Relaxed structures from a DFT study of interstitial Si in B4C (Cm)

They can include metastable forms and reference structures, such as a clean host or a free molecule. Learned potentials proposed many of the starting structures, and made any amorphous part.

A periodic cell (B96C24Si, charge -2), relaxed in r2SCAN with forces of up to 0.18 eV/Å left:
121
Lattice="-4.8622 0 8.8409 -8.7521 -5.594 -0.0004 8.7521 -5.594 0.0004" pbc="T T T"
B -4.352 -8.416 0.041
C -2.624 -8.401 0.016
B 0.02 -5.6 0.049
C 1.753 -5.602 0.02
B -4.325 -2.809 0.021
C -2.593 -2.802 0.003
B 0.967 -9.744 0.445
B 0.916 -1.435 0.514
B -3.48 -6.975 0.564
B 0.896 -7.04 0.567
B 5.288 -6.964 0.554
B -3.455 -4.238 0.556
B 0.885 -4.156 0.572
B 5.278 -4.245 0.56
B -0.492 -10.221 1.287
B -6.333 -6.501 1.33
B -6.3 -4.692 1.307
B -1.955 -9.282 1.356
B -1.971 -7.495 1.383
B 2.386 -6.514 1.399
B 2.385 -4.702 1.393
B -4.892 -3.71 1.439
B -1.95 -3.703 1.381
B -1.947 -1.897 1.371
B -0.517 -0.886 1.381
B -4.924 -7.498 1.451
B 3.836 -7.496 1.452
B -0.552 -6.511 1.471
B -0.545 -4.692 1.474
B 3.826 -3.718 1.47
B 1.06 -9.714 2.163
B -7.746 -7.014 2.236
B 0.921 -7.059 2.345
B -3.42 -6.981 2.306
B -3.395 -4.223 2.3
B 5.348 -4.225 2.296
B 0.934 -4.142 2.338
B -3.394 -1.39 2.296
B -6.901 -5.577 2.742
B -8.678 -5.455 2.664
B -2.524 -8.389 2.83
B 1.811 -5.601 2.827
B -2.494 -2.814 2.839
B -4.335 -8.402 2.931
B 0.03 -5.602 2.941
B -4.306 -2.803 2.913
C 1.02 -8.449 3.124
C -3.299 -5.601 3.134
C 5.402 -5.606 3.095
C 1.037 -2.764 3.121
B -4.646 -5.617 3.604
B 4.076 -5.581 3.582
B -0.304 -9 3.719
B -0.234 -2.276 3.794
B -9.56 -5.068 4.013
C -1.635 -8.353 4.133
C -5.992 -5.603 4.099
C 2.76 -5.591 4.125
C -1.611 -2.877 4.146
B -2.502 -11.124 4.444
C -5.076 -8.399 4.43
C -0.683 -5.611 4.427
B -6.784 -2.806 4.398
C -5.034 -2.8 4.399
B 1.927 -2.795 4.438
C -9.077 -6.488 4.521
B -2.422 -5.614 4.464
B -1.527 -7.033 4.947
B -1.842 -9.651 5.002
B -5.95 -6.973 4.988
B 2.844 -6.966 4.951
B -5.868 -4.225 4.952
B -1.534 -4.196 4.955
B 2.812 -4.228 4.974
B -1.681 -1.555 5.023
Si -8.71 -4.742 5.682
B -4.455 -9.306 5.826
B -4.419 -7.505 5.792
B -0.027 -6.513 5.784
B -0.035 -4.72 5.795
B -4.373 -3.714 5.792
B -4.402 -1.918 5.776
B -3.101 -10.304 5.929
B 1.415 -7.476 5.862
B -2.977 -6.526 5.889
B -2.964 -4.713 5.891
B 1.391 -3.739 5.899
B -7.212 -3.629 5.908
B -3.011 -0.934 5.887
B -7.334 -7.579 6.017
B -8.762 -6.736 6.032
B -1.565 -9.785 6.739
B -5.834 -6.991 6.745
B -1.455 -7.038 6.712
B -5.79 -4.226 6.724
B -1.462 -4.212 6.723
B 2.896 -4.237 6.726
B -5.828 -1.387 6.697
B -1.585 -1.493 6.813
B -4.96 -8.404 7.245
B -0.586 -5.62 7.24
B -4.943 -2.801 7.233
B -9.407 -5.694 7.299
B -6.724 -8.44 7.398
B -11.175 -5.625 7.361
B -2.384 -5.622 7.365
B -6.716 -2.786 7.362
C 3.051 -5.62 7.505
C -1.294 -8.403 7.55
C -5.721 -5.599 7.56
C -1.35 -2.891 7.601
B -2.643 -8.39 7.971
B -7.068 -5.631 8.039
B 1.716 -5.6 8.008
B -2.687 -2.788 8.019
C -3.975 -8.361 8.483
C 0.379 -5.604 8.526
C -4.023 -2.806 8.525
C -8.407 -5.607 8.553
B -13.561 -5.589 8.793
C -11.846 -5.595 8.797

A periodic cell (B96C24Si, charge +4), relaxed in HSE06:
121
Lattice="-4.8622 0 8.8409 -8.7521 -5.594 -0.0004 8.7521 -5.594 0.0004" pbc="T T T"
B 0.835 -9.724 0.514
B -3.456 -6.953 0.505
B 0.875 -7.021 0.519
B 5.234 -6.959 0.524
B -3.454 -4.231 0.506
B 0.873 -4.163 0.52
B 5.236 -4.226 0.523
B 0.837 -1.459 0.513
B -2.001 -9.289 1.347
B -1.968 -7.496 1.338
B -6.444 -6.497 1.323
B 2.379 -6.494 1.34
B -6.446 -4.691 1.322
B 2.379 -4.694 1.338
B -1.968 -3.691 1.339
B -2.001 -1.897 1.345
B -0.58 -10.273 1.441
B 3.798 -7.477 1.447
B -0.561 -6.496 1.434
B -0.561 -4.686 1.432
B 3.798 -3.706 1.447
B -0.581 -0.908 1.442
B -4.91 -7.473 1.46
B -4.909 -3.708 1.465
B 0.919 -9.743 2.291
B -3.378 -6.99 2.303
B 0.952 -7.01 2.264
B 5.32 -6.954 2.276
B -3.375 -4.191 2.301
B 0.951 -4.173 2.265
B 5.321 -4.228 2.275
B 0.919 -1.44 2.29
Si -4.953 -5.592 2.444
B -2.545 -8.415 2.809
B -7.006 -5.591 2.837
B 1.833 -5.592 2.785
B -2.544 -2.766 2.81
B -4.347 -8.423 2.932
B -8.773 -5.592 2.925
B 0.051 -5.592 2.9
B -4.347 -2.761 2.933
C 1.079 -8.38 3.094
C 5.447 -5.591 3.1
C 1.078 -2.804 3.092
C -3.276 -5.589 3.172
B -0.264 -8.379 3.578
B 4.105 -5.591 3.593
B -0.263 -2.803 3.579
C -1.605 -8.396 4.085
C -5.861 -5.59 4.099
C 2.762 -5.591 4.085
C -1.603 -2.784 4.087
C -5.09 -8.408 4.394
B 1.93 -8.375 4.417
C -9.468 -5.59 4.409
B -2.288 -5.592 4.383
C -0.628 -5.59 4.407
B 6.314 -5.592 4.424
C -5.09 -2.772 4.395
B 1.93 -2.81 4.415
B -4.227 -5.588 4.514
B -5.963 -6.979 4.935
B -1.527 -7.05 4.938
B 2.81 -6.945 4.946
B -5.961 -4.205 4.934
B 2.811 -4.238 4.944
B -1.529 -4.133 4.94
B -1.563 -9.754 4.951
B -1.56 -1.428 4.952
B -4.471 -7.498 5.71
B -4.47 -3.69 5.712
B -4.423 -9.299 5.761
B -8.81 -6.491 5.769
B -3.002 -6.478 5.801
B -0.047 -6.501 5.77
B -8.81 -4.694 5.767
B -3.001 -4.702 5.8
B -0.046 -4.686 5.77
B -4.422 -1.887 5.759
B -3.003 -10.277 5.853
B -7.394 -7.479 5.85
B 1.373 -7.484 5.86
B -7.394 -3.702 5.853
B 1.374 -3.698 5.861
B -3.003 -0.903 5.855
B -1.491 -9.765 6.696
B -5.876 -6.964 6.688
B -1.487 -7.027 6.697
B 2.897 -6.968 6.696
B -5.876 -4.219 6.687
B -1.486 -4.156 6.7
B 2.897 -4.214 6.694
B -1.49 -1.415 6.695
B -4.982 -8.376 7.206
B -9.364 -5.59 7.215
B -0.636 -5.592 7.219
B -4.982 -2.806 7.207
B -6.781 -8.382 7.322
B -11.158 -5.591 7.321
B -2.43 -5.591 7.324
B -6.781 -2.801 7.323
C -1.358 -8.393 7.52
C -5.718 -5.591 7.498
C 3.014 -5.591 7.521
C -1.36 -2.787 7.52
B -2.708 -8.389 7.985
B -7.066 -5.592 7.963
B 1.658 -5.592 7.981
B -2.708 -2.794 7.985
C -4.046 -8.379 8.498
C -8.403 -5.592 8.505
C 0.314 -5.592 8.507
C -4.046 -2.805 8.498
B -9.233 -8.377 8.829
C -7.5 -8.383 8.819
C -11.906 -5.591 8.802
B -4.865 -5.593 8.834
C -3.14 -5.591 8.81
B 3.881 -5.593 8.836
B -9.235 -2.811 8.831
C -7.502 -2.8 8.82

A periodic cell (B96C24Si, charge +3, net moment 1 μB), relaxed in HSE06:
121
Lattice="-4.8622 0 8.8409 -8.7521 -5.594 -0.0004 8.7521 -5.594 0.0004" pbc="T T T"
B -4.378 -8.385 0.001
B -4.378 -2.8 0.001
B 0.814 -9.73 0.518
B -3.46 -6.959 0.515
B 0.873 -7.022 0.518
B 5.241 -6.949 0.527
B -3.454 -4.224 0.517
B 0.872 -4.163 0.519
B 5.241 -4.233 0.528
B 0.814 -1.453 0.515
B -2.007 -9.298 1.343
B -1.97 -7.502 1.346
B -6.458 -6.512 1.316
B 2.381 -6.492 1.335
B -6.453 -4.675 1.316
B 2.381 -4.696 1.333
B -1.965 -3.678 1.348
B -2.006 -1.883 1.337
B -0.602 -10.282 1.434
B 3.806 -7.464 1.434
B -0.562 -6.496 1.436
B -0.561 -4.683 1.434
B 3.805 -3.717 1.44
B -0.604 -0.897 1.433
B -4.929 -7.483 1.455
B -4.925 -3.701 1.46
B 0.912 -9.746 2.28
B -3.366 -6.992 2.306
B 0.954 -7.01 2.262
B 5.318 -6.953 2.276
B -3.357 -4.186 2.302
B 0.954 -4.173 2.263
B 5.318 -4.227 2.276
B 0.909 -1.438 2.278
Si -4.95 -5.601 2.433
B -2.538 -8.413 2.805
B -7.017 -5.593 2.825
B 1.836 -5.591 2.781
B -2.535 -2.765 2.803
B -4.349 -8.413 2.925
B -8.776 -5.593 2.921
B 0.056 -5.591 2.901
B -4.348 -2.769 2.918
C 1.077 -8.381 3.088
C 5.451 -5.59 3.103
C 1.078 -2.803 3.088
C -3.249 -5.581 3.176
B -0.264 -8.39 3.573
B 4.108 -5.592 3.586
B -0.263 -2.793 3.573
C -1.6 -8.402 4.089
C -5.859 -5.595 4.094
C 2.765 -5.591 4.082
C -1.599 -2.781 4.091
C -5.09 -8.406 4.393
B 1.931 -8.378 4.411
C -9.465 -5.591 4.413
B -2.272 -5.594 4.386
C -0.619 -5.589 4.413
B 6.317 -5.592 4.426
C -5.088 -2.772 4.389
B 1.929 -2.808 4.414
B -4.213 -5.571 4.493
B -1.522 -7.054 4.941
B -5.962 -6.977 4.933
B 2.811 -6.947 4.945
B -5.959 -4.211 4.928
B 2.813 -4.237 4.945
B -1.52 -4.132 4.942
B -1.56 -9.757 4.956
B -1.557 -1.427 4.955
B -4.468 -7.499 5.712
B -4.467 -3.693 5.706
B -4.424 -9.298 5.762
B -8.809 -6.491 5.776
B -2.998 -6.481 5.803
B -0.042 -6.502 5.775
B -8.81 -4.696 5.773
B -2.994 -4.704 5.8
B -0.04 -4.686 5.775
B -7.392 -3.703 5.849
B -4.422 -1.89 5.757
B -3.003 -10.278 5.854
B -7.393 -7.481 5.85
B 1.377 -7.486 5.858
B 1.377 -3.698 5.863
B -3.002 -0.904 5.856
B -1.491 -9.766 6.702
B -5.876 -6.963 6.686
B -1.483 -7.027 6.699
B 2.897 -6.971 6.694
B -5.875 -4.222 6.683
B -1.483 -4.156 6.702
B 2.896 -4.214 6.694
B -1.49 -1.415 6.7
B -4.983 -8.375 7.204
B -9.364 -5.59 7.224
B -0.631 -5.592 7.221
B -4.983 -2.81 7.205
B -6.783 -8.381 7.323
B -11.164 -5.591 7.326
B -2.429 -5.591 7.321
B -6.783 -2.805 7.321
C -1.361 -8.392 7.524
C -5.723 -5.591 7.5
C 3.009 -5.592 7.513
C -1.364 -2.788 7.526
B -2.709 -8.395 7.997
B -7.069 -5.592 7.977
B 1.665 -5.593 8.011
B -2.71 -2.787 7.997
C -4.051 -8.381 8.5
C -8.404 -5.591 8.516
C 0.313 -5.59 8.507
C -4.051 -2.803 8.499
C -7.506 -8.38 8.818
C -11.9 -5.589 8.81
B -4.867 -5.593 8.836
C -3.142 -5.592 8.809
B 3.869 -5.592 8.833
C -7.505 -2.804 8.817

A periodic cell (B96C24Si, charge +2), relaxed in HSE06:
121
Lattice="-4.8622 0 8.8409 -8.7521 -5.594 -0.0004 8.7521 -5.594 0.0004" pbc="T T T"
B 0.87 -9.742 0.504
B 0.87 -7.041 0.504
B 5.243 -6.958 0.522
B -3.455 -6.943 0.512
B -3.511 -4.231 0.522
B 0.738 -4.17 0.462
B 5.294 -4.246 0.513
B 0.743 -1.424 0.464
B -1.97 -9.286 1.349
B -1.967 -7.503 1.347
B -6.381 -6.368 1.323
B 2.371 -4.824 1.317
B -6.379 -4.636 1.35
B -2.014 -3.699 1.334
B -2.011 -1.902 1.331
B -0.57 -10.254 1.432
B 3.818 -7.491 1.437
B 2.372 -6.557 1.355
B -0.572 -6.524 1.433
B -0.624 -4.722 1.429
B -4.938 -3.692 1.439
Si 2.241 -2.798 1.439
B -0.624 -0.867 1.432
B -4.805 -7.432 1.48
B 3.945 -3.749 1.482
B -3.365 -9.827 2.306
B 0.93 -9.74 2.268
B -3.362 -6.955 2.308
B 0.927 -7.038 2.269
B 5.328 -6.971 2.276
B -7.871 -6.924 2.257
B 0.879 -4.26 2.255
B -3.428 -4.215 2.276
B -2.484 -8.391 2.805
B 1.814 -5.638 2.797
B -6.937 -5.546 2.798
B -2.538 -2.797 2.786
B -8.753 -5.551 2.924
B -0.002 -5.632 2.924
B -4.344 -2.795 2.916
B -4.259 -8.389 2.973
C 1.175 -2.793 3.028
C 1.072 -8.389 3.087
C -3.286 -5.584 3.109
C 5.468 -5.602 3.109
B -0.226 -2.797 3.456
B -0.251 -8.392 3.618
B -4.625 -5.555 3.607
B 4.128 -5.631 3.606
C -1.59 -8.389 4.112
C -5.984 -5.591 4.066
C 2.768 -5.594 4.064
C -1.537 -2.796 4.051
B -6.777 -8.39 4.429
C -5.051 -8.391 4.408
B 1.937 -8.391 4.409
C -9.458 -5.589 4.41
B -2.424 -5.581 4.434
C -0.706 -5.599 4.411
C -5.09 -2.796 4.389
B -2.424 -0.014 4.434
B 2.805 -6.959 4.932
B -5.93 -6.944 4.937
B -5.948 -4.227 4.933
B 2.822 -4.242 4.936
B -1.539 -4.148 4.947
B -1.543 -1.447 4.947
B -1.563 -9.757 4.957
B -1.564 -7.023 4.959
B -4.425 -9.299 5.761
B -7.382 -7.478 5.834
B -4.422 -7.487 5.757
B 1.352 -7.478 5.833
B -8.812 -6.501 5.772
B -0.063 -6.49 5.769
B -8.812 -4.702 5.764
B -3.001 -4.662 5.85
B -0.058 -4.69 5.772
B -7.403 -3.703 5.837
B -4.441 -3.695 5.756
B 1.368 -3.702 5.838
B -4.439 -1.902 5.751
B -3.001 -10.287 5.853
B -3.004 -6.488 5.855
B -3.004 -0.925 5.854
B -1.489 -9.77 6.697
B -5.865 -6.968 6.677
B -1.493 -7.008 6.698
B 2.863 -6.964 6.668
B -5.891 -4.219 6.668
B 2.883 -4.217 6.677
B -1.496 -4.14 6.71
B -1.499 -1.45 6.71
B -4.989 -8.391 7.196
B -9.373 -5.604 7.212
B -0.622 -5.581 7.214
B -5.049 -2.794 7.168
B -6.775 -8.39 7.306
B -11.163 -5.604 7.311
B -2.412 -5.578 7.31
B -6.816 -2.794 7.297
C -1.353 -8.389 7.516
C -5.747 -5.598 7.495
C 3.004 -5.587 7.497
C -1.403 -2.794 7.564
B -2.703 -8.392 7.957
B -7.096 -5.571 7.952
B 1.656 -5.616 7.954
C -4.186 -2.797 8.449
B -2.684 -2.798 8.36
C -4.042 -8.39 8.485
C -8.419 -5.59 8.504
C 0.333 -5.597 8.506
B -9.162 -8.391 8.788
C -7.48 -8.391 8.811
B -0.491 -8.392 8.836
C -11.907 -5.584 8.794
B -4.905 -5.626 8.822
C -3.154 -5.605 8.794
B 3.847 -5.564 8.824
C -7.522 -2.798 8.804

A periodic cell (B96C24Si, charge +1, net moment 1 μB), relaxed in HSE06:
121
Lattice="-4.8622 0 8.8409 -8.7521 -5.594 -0.0004 8.7521 -5.594 0.0004" pbc="T T T"
B -4.352 -2.782 -0.001
B 4.399 -2.813 0
B 0.898 -9.741 0.467
B -3.484 -6.956 0.509
B 0.847 -7.018 0.502
B 5.261 -6.943 0.517
B -3.479 -4.23 0.506
B 0.845 -4.171 0.504
B 5.263 -4.244 0.516
B 0.9 -1.448 0.467
B -1.986 -9.296 1.337
B -1.999 -7.495 1.336
B -6.329 -6.506 1.279
B 2.364 -6.492 1.325
B -6.329 -4.686 1.277
B 2.364 -4.697 1.325
B -1.995 -3.695 1.338
B -1.985 -1.896 1.333
B -0.539 -10.266 1.357
B -4.925 -7.496 1.398
B 3.809 -7.468 1.417
B -0.591 -6.499 1.417
B -0.591 -4.689 1.416
B -4.924 -3.691 1.401
B 3.809 -3.717 1.42
B -0.538 -0.921 1.358
B 1.005 -9.744 2.189
B 0.925 -7.013 2.25
B 1.007 -1.444 2.189
B -3.44 -6.971 2.257
B 5.328 -6.962 2.267
B -3.435 -4.218 2.255
B 0.924 -4.175 2.252
B 5.326 -4.225 2.266
B -8.579 -5.595 2.655
B -6.856 -5.594 2.699
B -2.569 -8.387 2.78
B 1.801 -5.594 2.768
B -2.566 -2.798 2.779
B -4.362 -8.398 2.883
B 0.007 -5.596 2.891
B -4.362 -2.793 2.882
C 1.05 -8.402 3.07
C -3.324 -5.594 3.084
C 5.452 -5.596 3.096
C 1.051 -2.787 3.071
B -0.306 -8.363 3.533
B 4.096 -5.594 3.531
B -0.303 -2.823 3.536
B -4.663 -5.595 3.584
C 2.76 -5.595 4.045
C -1.64 -8.361 4.085
C -6.017 -5.595 4.077
C -1.639 -2.825 4.085
C -5.098 -8.397 4.369
B 1.931 -8.358 4.389
Si -9.257 -5.591 4.371
B -2.453 -5.595 4.405
C -0.719 -5.593 4.387
C -5.099 -2.791 4.368
B 1.932 -2.836 4.39
B 6.226 -5.597 4.476
B -5.964 -6.979 4.93
B -1.573 -7.009 4.934
B 2.82 -6.933 4.912
B 2.824 -4.258 4.912
B -5.96 -4.213 4.928
B -1.574 -4.179 4.935
B -1.668 -9.663 5.013
B -1.665 -1.52 5.012
B -4.467 -9.292 5.74
B -4.444 -7.503 5.735
B -4.443 -3.689 5.736
B -4.466 -1.9 5.738
B 1.384 -7.4 5.831
B -3.021 -6.502 5.84
B -0.071 -6.48 5.755
B -3.02 -4.685 5.838
B -0.069 -4.711 5.753
B 1.388 -3.791 5.832
B -3.084 -10.267 5.866
B -7.349 -7.659 5.879
B -8.875 -6.915 5.91
B -8.885 -4.266 5.911
B -7.345 -3.533 5.881
B -3.083 -0.921 5.868
C -8.211 -5.586 6.32
B -5.847 -6.978 6.677
B -1.503 -7.002 6.684
B 2.893 -6.948 6.676
B -5.843 -4.213 6.676
B -1.503 -4.185 6.685
B 2.894 -4.243 6.675
B -1.658 -9.702 6.758
B -1.651 -1.483 6.755
B -4.991 -8.396 7.188
B -0.626 -5.593 7.209
B -4.99 -2.792 7.187
B -6.76 -8.433 7.336
B -11.225 -5.595 7.331
B -2.433 -5.594 7.317
B -6.758 -2.758 7.337
B -9.508 -5.59 7.382
B -7.233 -5.594 7.549
C -5.757 -5.595 7.486
C 3.043 -5.595 7.493
C -1.366 -2.847 7.549
C -1.364 -8.339 7.551
B -2.709 -8.33 8.012
B 1.691 -5.592 7.968
B -2.711 -2.858 8.008
C -4.056 -8.377 8.472
C -8.427 -5.592 8.533
C 0.348 -5.593 8.48
C -4.056 -2.811 8.471
C -7.496 -8.4 8.814
C -11.882 -5.594 8.791
B -4.925 -5.596 8.811
C -3.163 -5.592 8.802
C -7.493 -2.786 8.815
B -4.841 -0.002 8.795

A periodic cell (B96C24Si), relaxed in HSE06:
121
Lattice="-4.8622 0 8.8409 -8.7521 -5.594 -0.0004 8.7521 -5.594 0.0004" pbc="T T T"
B 4.401 -2.818 0
B 0.897 -9.741 0.477
B -3.485 -6.952 0.504
B 0.836 -7.015 0.494
B 5.264 -6.941 0.516
B -3.48 -4.236 0.499
B 0.834 -4.172 0.497
B 5.267 -4.247 0.517
B 0.9 -1.449 0.477
B -1.984 -9.297 1.34
B -2.002 -7.497 1.333
B -6.328 -6.507 1.286
B 2.357 -6.49 1.317
B -6.328 -4.684 1.284
B 2.357 -4.698 1.317
B -1.999 -3.693 1.333
B -1.984 -1.895 1.333
B -0.536 -10.269 1.372
B -4.923 -7.5 1.399
B 3.809 -7.464 1.417
B -0.597 -6.498 1.412
B -0.597 -4.689 1.412
B -4.923 -3.688 1.4
B 3.811 -3.723 1.42
B -0.535 -0.92 1.373
B 1.005 -9.743 2.201
B 0.92 -7.012 2.244
B 0.918 -4.176 2.247
B 1.007 -1.445 2.201
B -3.442 -6.973 2.255
B 5.333 -6.96 2.268
B -3.438 -4.217 2.252
B 5.332 -4.228 2.269
B -8.581 -5.595 2.685
B -6.856 -5.594 2.707
B -2.568 -8.386 2.78
B 1.8 -5.593 2.761
B -2.566 -2.799 2.777
B -4.36 -8.402 2.884
B 0.004 -5.596 2.886
B -4.36 -2.789 2.882
C 1.05 -8.391 3.075
C -3.335 -5.594 3.085
C 5.482 -5.596 3.102
C 1.05 -2.797 3.076
B 4.125 -5.595 3.524
B -0.3 -8.375 3.561
B -4.672 -5.594 3.599
B -0.3 -2.811 3.56
C 2.783 -5.593 4.018
C -1.644 -8.361 4.084
C -6.026 -5.594 4.09
C -1.644 -2.826 4.082
C -5.096 -8.403 4.37
B 1.938 -8.329 4.395
Si -9.215 -5.593 4.435
B -2.455 -5.595 4.405
C -0.723 -5.593 4.385
B 1.939 -2.86 4.395
C -5.096 -2.783 4.368
B 6.251 -5.597 4.491
B -5.98 -6.993 4.935
B -1.573 -7.011 4.934
B 2.842 -6.915 4.911
B 2.844 -4.273 4.91
B -5.978 -4.196 4.934
B -1.576 -4.177 4.935
B -1.654 -9.659 5.024
B -1.653 -1.528 5.024
B -4.455 -9.298 5.739
B -4.452 -7.507 5.736
B -4.452 -3.684 5.736
B -4.455 -1.893 5.736
B 1.414 -7.355 5.827
B -3.025 -6.502 5.838
B -0.07 -6.477 5.752
B -3.025 -4.684 5.837
B -0.07 -4.714 5.751
B 1.414 -3.831 5.828
B -3.065 -10.259 5.865
B -7.38 -7.723 5.876
B -8.843 -6.955 5.917
B -8.838 -4.236 5.916
B -7.379 -3.463 5.877
B -3.065 -0.93 5.869
C -8.282 -5.594 6.248
B -5.866 -6.988 6.669
B -1.506 -7.002 6.683
B 2.912 -6.931 6.672
B 2.911 -4.256 6.671
B -5.865 -4.2 6.666
B -1.506 -4.186 6.685
B -1.649 -9.694 6.763
B -1.65 -1.494 6.762
B -4.998 -8.4 7.186
B -0.63 -5.593 7.206
B -4.997 -2.787 7.185
B -6.76 -8.454 7.326
B -11.208 -5.595 7.336
B -2.436 -5.595 7.311
B -6.758 -2.735 7.326
B -9.513 -5.592 7.38
B -7.279 -5.596 7.484
C -5.791 -5.593 7.467
C 3.061 -5.593 7.508
C -1.378 -8.328 7.562
C -1.378 -2.861 7.563
B -2.722 -8.332 8.007
B 1.7 -5.593 7.955
B -2.723 -2.856 8.002
C -4.066 -8.38 8.474
C -8.428 -5.595 8.522
C 0.355 -5.593 8.473
C -4.066 -2.807 8.473
C -7.496 -8.408 8.811
B -0.462 -8.372 8.84
B -13.584 -5.596 8.81
C -11.876 -5.594 8.798
B -4.955 -5.595 8.799
C -3.176 -5.592 8.792
C -7.495 -2.778 8.81

A periodic cell (B96C24Si, charge -1, net moment 1 μB), relaxed in HSE06:
121
Lattice="-4.8622 0 8.8409 -8.7521 -5.594 -0.0004 8.7521 -5.594 0.0004" pbc="T T T"
B 0.906 -9.75 0.471
B 0.847 -7.002 0.518
B -3.494 -6.929 0.519
B 5.244 -6.941 0.511
B -3.483 -4.226 0.506
B 0.849 -4.154 0.524
B 5.267 -4.222 0.51
B 0.903 -1.456 0.477
B -0.535 -10.268 1.341
B -1.98 -9.284 1.336
B -1.995 -7.481 1.344
B -6.343 -6.516 1.302
B 2.358 -6.471 1.339
B -6.337 -4.702 1.282
B 2.352 -4.671 1.348
B -2.008 -3.687 1.327
B -2.001 -1.895 1.327
B -0.543 -0.928 1.349
B -4.925 -7.487 1.404
B 3.789 -7.47 1.408
B -0.589 -6.48 1.428
B -0.593 -4.663 1.428
B -4.941 -3.696 1.385
B 3.81 -3.696 1.409
B 1.001 -9.75 2.192
B -3.464 -4.214 2.237
B 0.979 -1.466 2.228
B -3.435 -6.965 2.264
B 0.923 -6.996 2.266
B 5.301 -6.963 2.25
B 5.323 -4.213 2.255
B 0.903 -4.124 2.3
B -8.605 -5.592 2.641
B -6.877 -5.603 2.714
B -2.598 -2.821 2.737
B -2.555 -8.383 2.785
B 1.791 -5.567 2.788
B -4.347 -8.39 2.884
B 0.003 -5.566 2.895
B -4.381 -2.792 2.867
C 1.051 -8.399 3.073
C -3.315 -5.587 3.084
C 5.388 -5.585 3.067
C 0.985 -2.779 3.163
B -0.293 -8.392 3.57
B -4.653 -5.566 3.573
B 4.057 -5.583 3.557
C -1.775 -2.865 4.021
B -0.272 -2.577 4.041
C -1.63 -8.364 4.096
C -5.997 -5.583 4.075
C 2.733 -5.581 4.089
Si -9.336 -5.633 4.322
B -6.771 -8.384 4.398
C -5.067 -8.391 4.379
B 1.917 -8.375 4.412
B -2.443 -5.59 4.411
C -0.711 -5.57 4.388
C -5.103 -2.786 4.379
B 6.17 -5.579 4.461
B -1.546 -6.995 4.937
B 2.798 -6.944 4.936
B -5.968 -4.213 4.938
B -1.611 -4.153 4.916
B 2.829 -4.223 4.945
B -1.93 -1.586 4.905
B -1.642 -9.684 5.02
B -5.872 -6.955 4.951
C -9.074 -7.225 5.25
B -0.063 -4.654 5.747
B -4.458 -3.695 5.747
B -4.423 -9.293 5.767
B -4.355 -7.52 5.753
B 1.371 -7.439 5.85
B -2.978 -6.496 5.849
B -0.053 -6.453 5.756
B -3.025 -4.687 5.849
B -4.472 -1.896 5.768
B -3.056 -10.268 5.886
B -8.825 -4.515 5.915
B 1.413 -3.69 5.863
B -7.392 -3.614 5.897
B -3.097 -0.882 5.899
B -7.191 -7.475 5.968
B -8.384 -6.192 6.16
B -1.383 -1.456 6.611
B -1.554 -9.709 6.748
B -5.689 -6.963 6.699
B -1.476 -6.981 6.684
B 2.875 -6.96 6.685
B -5.88 -4.225 6.684
B -1.508 -4.156 6.68
B 2.906 -4.215 6.689
B -4.918 -8.399 7.202
B -0.616 -5.56 7.201
B -5.003 -2.801 7.198
B -11.188 -5.57 7.323
B -2.422 -5.576 7.325
B -9.446 -5.517 7.34
B -6.781 -2.774 7.332
B -6.702 -8.396 7.354
C -1.357 -8.325 7.528
C -5.788 -5.608 7.49
C 3.034 -5.589 7.493
C -1.332 -2.773 7.503
B -7.284 -5.783 7.569
B -2.686 -8.348 8.009
B 1.689 -5.591 7.975
B -2.687 -2.805 7.958
C -4.018 -8.372 8.505
C -8.42 -5.567 8.539
C 0.347 -5.576 8.482
C -4.027 -2.813 8.461
B -9.21 -8.38 8.826
C -7.475 -8.371 8.823
B -0.476 -8.374 8.829
C -11.87 -5.605 8.786
B -4.945 -5.574 8.828
C -3.167 -5.578 8.815
C -7.511 -2.786 8.808
B -4.834 -0.009 8.789
